Relaxed structures: P63mc ZnO(10-10) on Fm-3m ScN(100)

3 cells of ZnO(10-10) on 5 of ScN(100), with [1-210] along [011]; the film is strained by +2.0% and −1.5% in the plane and −0.1% along its normal. The learned potential PET-MAD placed the film on the substrate, for up to three pairs of terminations. DFT then relaxed up to 6 Å on each side of the interface, with the rest of the substrate held and the rest of the film rigid, and the same atoms of each slab alone.

The interface (50 N, 48 O, 50 Sc and 48 Zn atoms), relaxed in r2SCAN+rVV10:
196
Lattice="3.1844 0 0 0 15.9219 0 0 0 56" pbc="T T F"
N 0 -0.002 6.692
Sc 1.592 1.591 6.72
N 0 3.183 6.692
Sc 1.592 4.775 6.72
N 0 6.367 6.692
Sc 1.592 7.96 6.72
N 0 9.552 6.692
Sc 1.592 11.144 6.72
N 0 12.736 6.692
Sc 1.592 14.328 6.72
Sc 0.003 0 8.893
N 1.591 1.591 8.877
Sc 0.003 3.185 8.893
N 1.591 4.775 8.877
Sc 0.003 6.369 8.893
N 1.591 7.96 8.877
Sc 0.003 9.553 8.893
N 1.591 11.144 8.877
Sc 0.003 12.738 8.893
N 1.591 14.328 8.877
N 0 0 11.112
Sc 1.592 1.592 11.112
N 0 3.184 11.112
Sc 1.592 4.777 11.112
N 0 6.369 11.112
Sc 1.592 7.961 11.112
N 0 9.553 11.112
Sc 1.592 11.145 11.112
N 0 12.738 11.112
Sc 1.592 14.33 11.112
Sc 0 0 13.364
N 1.592 1.592 13.364
Sc 0 3.184 13.364
N 1.592 4.777 13.364
Sc 0 6.369 13.364
N 1.592 7.961 13.364
Sc 0 9.553 13.364
N 1.592 11.145 13.364
Sc 0 12.738 13.364
N 1.592 14.33 13.364
N 0 0 15.616
Sc 1.592 1.592 15.616
N 0 3.184 15.616
Sc 1.592 4.777 15.616
N 0 6.369 15.616
Sc 1.592 7.961 15.616
N 0 9.553 15.616
Sc 1.592 11.145 15.616
N 0 12.738 15.616
Sc 1.592 14.33 15.616
Sc 0 0 17.867
N 1.592 1.592 17.867
Sc 0 3.184 17.867
N 1.592 4.777 17.867
Sc 0 6.369 17.867
N 1.592 7.961 17.867
Sc 0 9.553 17.867
N 1.592 11.145 17.867
Sc 0 12.738 17.867
N 1.592 14.33 17.867
N 0 0 20.119
Sc 1.592 1.592 20.119
N 0 3.184 20.119
Sc 1.592 4.777 20.119
N 0 6.369 20.119
Sc 1.592 7.961 20.119
N 0 9.553 20.119
Sc 1.592 11.145 20.119
N 0 12.738 20.119
Sc 1.592 14.33 20.119
Sc 0.002 -0.001 22.341
N 1.593 1.592 22.344
Sc 0 3.177 22.332
N 1.593 4.777 22.332
N 1.59 14.321 22.335
Sc 0.004 6.377 22.353
N 1.595 7.975 22.383
Sc 0.001 9.565 22.384
N 1.594 11.133 22.398
Sc 0 12.717 22.371
Sc 1.597 4.726 24.541
Sc 1.591 14.319 24.547
N 0.002 0.03 24.561
Sc 1.6 1.611 24.576
N 3.178 3.166 24.574
N 0.011 6.366 24.564
Sc 1.601 7.978 24.624
N 3.18 12.724 24.625
N 3.181 9.55 24.724
Sc 1.604 11.152 24.713
N 1.545 14.415 26.636
N 1.576 4.761 26.69
Sc 0.057 6.259 26.657
Sc 0.027 15.909 26.699
N 1.618 1.556 26.856
Sc 3.134 3.233 26.905
N 1.598 7.811 26.859
Sc 3.179 12.924 26.888
Sc 3.132 9.503 27.028
N 1.649 11.183 27.013
Zn 2.044 1.434 28.895
Zn 1.954 7.176 28.878
O 2.635 13.589 28.947
O 2.569 3.33 28.993
Zn 2.148 11.655 29.003
O 2.568 9.016 29.084
O 0.52 0.535 29.72
O 0.478 6.187 29.677
Zn 1.021 14.449 29.715
Zn 0.96 4.199 29.755
Zn 0.951 9.419 30.134
O 0.598 11.304 30.069
Zn 0.716 1.379 31.556
O 0.827 3.378 31.596
Zn 0.696 6.617 31.659
O 0.853 14.061 31.689
O 0.828 8.574 31.84
Zn 0.738 12.124 31.803
O 2.318 0.783 32.579
Zn 2.413 3.971 32.588
O 2.299 5.965 32.605
Zn 2.439 14.729 32.617
Zn 2.423 9.37 32.668
O 2.333 11.326 32.658
Zn 2.376 1.381 34.471
O 2.377 3.368 34.468
Zn 2.376 6.689 34.471
O 2.377 8.675 34.468
Zn 2.376 11.996 34.471
O 2.377 13.982 34.468
O 0.784 0.712 35.417
Zn 0.784 4.035 35.413
O 0.784 6.02 35.417
Zn 0.784 9.343 35.413
O 0.784 11.327 35.417
Zn 0.784 14.65 35.413
Zn 0.784 1.381 37.269
O 0.784 3.368 37.265
Zn 0.784 6.689 37.269
O 0.784 8.675 37.265
Zn 0.784 11.996 37.269
O 0.784 13.982 37.265
O 2.377 0.712 38.215
Zn 2.376 4.035 38.211
O 2.377 6.02 38.215
Zn 2.376 9.343 38.211
O 2.377 11.327 38.215
Zn 2.376 14.65 38.211
Zn 2.376 1.381 40.066
O 2.377 3.368 40.063
Zn 2.376 6.689 40.066
O 2.377 8.675 40.063
Zn 2.376 11.996 40.066
O 2.377 13.982 40.063
O 0.784 0.712 41.012
Zn 0.784 4.035 41.008
O 0.784 6.02 41.012
Zn 0.784 9.343 41.008
O 0.784 11.327 41.012
Zn 0.784 14.65 41.008
Zn 0.784 1.381 42.863
O 0.784 3.368 42.86
Zn 0.784 6.689 42.863
O 0.784 8.675 42.86
Zn 0.784 11.996 42.863
O 0.784 13.982 42.86
O 2.377 0.712 43.81
Zn 2.376 4.035 43.806
O 2.377 6.02 43.81
Zn 2.376 9.343 43.806
O 2.377 11.327 43.81
Zn 2.376 14.65 43.806
O 2.377 3.351 45.647
O 2.377 8.658 45.647
O 2.377 13.965 45.647
Zn 2.377 1.366 45.679
Zn 2.377 6.673 45.679
Zn 2.377 11.98 45.679
Zn 0.785 4.054 46.531
Zn 0.785 9.362 46.531
Zn 0.785 14.669 46.531
O 0.785 0.709 46.609
O 0.785 6.017 46.609
O 0.785 11.324 46.609
O 0.782 3.362 48.428
O 0.782 8.67 48.428
O 0.782 13.977 48.428
Zn 0.782 1.393 48.551
Zn 0.782 6.701 48.551
Zn 0.782 12.008 48.551
Zn 2.373 4.237 49.028
Zn 2.373 9.545 49.028
Zn 2.373 14.852 49.028
O 2.375 0.735 49.357
O 2.375 6.042 49.357
O 2.375 11.349 49.357

The strained slab of P63mc ZnO(10-10) alone (48 O and 48 Zn atoms), relaxed in r2SCAN+rVV10:
96
Lattice="3.1844 0 0 0 15.9219 0 0 0 33.6" pbc="T T F"
O 2.389 3.343 6.582
O 2.391 8.651 6.58
O 2.39 13.958 6.583
Zn 2.387 1.539 6.911
Zn 2.388 6.847 6.91
Zn 2.388 12.153 6.911
Zn 0.798 4.004 7.389
Zn 0.798 9.311 7.388
Zn 0.799 14.619 7.39
O 0.796 0.666 7.513
O 0.796 5.973 7.512
O 0.797 11.281 7.513
O 0.799 3.32 9.329
O 0.8 8.627 9.329
O 0.8 13.935 9.331
Zn 0.797 1.358 9.409
Zn 0.797 6.666 9.409
Zn 0.797 11.974 9.409
O 2.389 0.654 10.293
Zn 2.391 3.976 10.261
O 2.39 5.961 10.293
Zn 2.391 9.284 10.261
O 2.391 11.269 10.293
Zn 2.392 14.591 10.261
Zn 2.39 1.337 12.134
O 2.391 3.324 12.13
Zn 2.39 6.644 12.134
O 2.391 8.631 12.13
Zn 2.39 11.952 12.134
O 2.391 13.938 12.13
O 0.799 0.668 13.08
Zn 0.798 3.991 13.076
O 0.799 5.975 13.08
Zn 0.798 9.298 13.076
O 0.799 11.283 13.08
Zn 0.798 14.606 13.076
Zn 0.798 1.337 14.931
O 0.799 3.324 14.928
Zn 0.798 6.644 14.931
O 0.799 8.631 14.928
Zn 0.798 11.952 14.931
O 0.799 13.938 14.928
O 2.391 0.668 15.877
Zn 2.391 3.991 15.873
O 2.391 5.975 15.877
Zn 2.391 9.298 15.873
O 2.391 11.283 15.877
Zn 2.391 14.606 15.873
Zn 2.39 1.337 17.729
O 2.391 3.324 17.725
Zn 2.39 6.644 17.729
O 2.391 8.631 17.725
Zn 2.39 11.952 17.729
O 2.391 13.938 17.725
O 0.799 0.668 18.675
Zn 0.798 3.991 18.671
O 0.799 5.975 18.675
Zn 0.798 9.298 18.671
O 0.799 11.283 18.675
Zn 0.798 14.606 18.671
Zn 0.798 1.337 20.526
O 0.799 3.324 20.523
Zn 0.798 6.644 20.526
O 0.799 8.631 20.523
Zn 0.798 11.952 20.526
O 0.799 13.938 20.523
O 2.391 0.668 21.472
Zn 2.391 3.991 21.468
O 2.391 5.975 21.472
Zn 2.391 9.298 21.468
O 2.391 11.283 21.472
Zn 2.391 14.606 21.468
Zn 2.391 1.322 23.341
O 2.391 3.306 23.31
Zn 2.391 6.629 23.341
O 2.391 8.614 23.31
Zn 2.391 11.936 23.341
O 2.391 13.921 23.31
Zn 0.799 4.01 24.194
Zn 0.799 9.318 24.194
Zn 0.799 14.625 24.194
O 0.799 0.665 24.271
O 0.799 5.972 24.271
O 0.799 11.28 24.271
O 0.796 3.318 26.09
O 0.796 8.625 26.09
O 0.796 13.933 26.09
Zn 0.797 1.349 26.214
Zn 0.797 6.656 26.214
Zn 0.797 11.964 26.214
Zn 2.387 4.193 26.691
Zn 2.387 9.501 26.691
Zn 2.387 14.808 26.691
O 2.389 0.69 27.02
O 2.389 5.997 27.02
O 2.389 11.305 27.02
